Relaxed crystal structures

Bi4Se3 (R-3m), relaxed in PBE:
{"group": "R-3m", "cell": {"a": 4.317, "c": 41.438}, "sites": [["Bi", "6c", 0, 0, 0.1456], ["Bi", "6c", 0, 0, 0.2883], ["Se", "3a", 0, 0, 0], ["Se", "6c", 0, 0, 0.4151]]}

Bi4Te3 (R-3m), relaxed in PBE:
{"group": "R-3m", "cell": {"a": 4.507, "c": 42.686}, "sites": [["Bi", "6c", 0, 0, 0.1471], ["Bi", "6c", 0, 0, 0.2863], ["Te", "3a", 0, 0, 0], ["Te", "6c", 0, 0, 0.4205]]}

Sb4Te3 (R-3m), relaxed in PBE:
{"group": "R-3m", "cell": {"a": 4.359, "c": 42.291}, "sites": [["Sb", "6c", 0, 0, 0.1484], ["Sb", "6c", 0, 0, 0.2866], ["Te", "3a", 0, 0, 0], ["Te", "6c", 0, 0, 0.4202]]}

Bi4Te2S (R-3m), relaxed in PBE:
{"group": "R-3m", "cell": {"a": 4.398, "c": 42.411}, "sites": [["Bi", "6c", 0, 0, 0.1466], ["Bi", "6c", 0, 0, 0.2937], ["S", "3a", 0, 0, 0], ["Te", "6c", 0, 0, 0.4142]]}

Bi2Sb2Te3 (R-3m), relaxed in PBE:
{"group": "R-3m", "cell": {"a": 4.436, "c": 42.332}, "sites": [["Sb", "6c", 0, 0, 0.1488], ["Bi", "6c", 0, 0, 0.285], ["Te", "3a", 0, 0, 0], ["Te", "6c", 0, 0, 0.4228]]}

Sb4Te2Se (R-3m), relaxed in PBE:
{"group": "R-3m", "cell": {"a": 4.288, "c": 42.108}, "sites": [["Sb", "6c", 0, 0, 0.148], ["Sb", "6c", 0, 0, 0.2913], ["Se", "3a", 0, 0, 0], ["Te", "6c", 0, 0, 0.4164]]}

Sb4Se3 (R-3m), relaxed in PBE:
{"group": "R-3m", "cell": {"a": 4.171, "c": 41.033}, "sites": [["Sb", "6c", 0, 0, 0.1471], ["Sb", "6c", 0, 0, 0.2886], ["Se", "3a", 0, 0, 0], ["Se", "6c", 0, 0, 0.415]]}

MgIn2Se4 (R-3m), relaxed in PBE:
{"group": "R-3m", "cell": {"a": 4.133, "c": 42.344}, "sites": [["Mg", "3a", 0, 0, 0], ["In", "6c", 0, 0, 0.2418], ["Se", "6c", 0, 0, 0.3016], ["Se", "6c", 0, 0, 0.1206]]}

Na4HgBi2 (R-3m), relaxed in PBE:
{"group": "R-3m", "cell": {"a": 5.562, "c": 28.926}, "sites": [["Hg", "3a", 0, 0, 0], ["Bi", "6c", 0, 0, 0.0967], ["Na", "6c", 0, 0, 0.2115], ["Na", "6c", 0, 0, 0.4033]]}

K4HgBi2 (R-3m), relaxed in PBE:
{"group": "R-3m", "cell": {"a": 6.171, "c": 30.743}, "sites": [["Hg", "3a", 0, 0, 0], ["Bi", "6c", 0, 0, 0.0907], ["K", "6c", 0, 0, 0.209], ["K", "6c", 0, 0, 0.3869]]}

Rb2Na2HgBi2 (R-3m), relaxed in PBE:
{"group": "R-3m", "cell": {"a": 6.082, "c": 28.83}, "sites": [["Hg", "3a", 0, 0, 0], ["Bi", "6c", 0, 0, 0.0976], ["Na", "6c", 0, 0, 0.2107], ["Rb", "6c", 0, 0, 0.3888]]}

Ba2Cd2Bi2Te (R-3m), relaxed in PBE:
{"group": "R-3m", "cell": {"a": 4.986, "c": 37.07}, "sites": [["Te", "3a", 0, 0, 0], ["Ba", "6c", 0, 0, 0.3882], ["Bi", "6c", 0, 0, 0.2204], ["Cd", "6c", 0, 0, 0.1374]]}

Rb2Na2CdBi2 (R-3m), relaxed in PBE:
{"group": "R-3m", "cell": {"a": 6.133, "c": 28.627}, "sites": [["Cd", "3a", 0, 0, 0], ["Bi", "6c", 0, 0, 0.0975], ["Na", "6c", 0, 0, 0.2105], ["Rb", "6c", 0, 0, 0.3914]]}
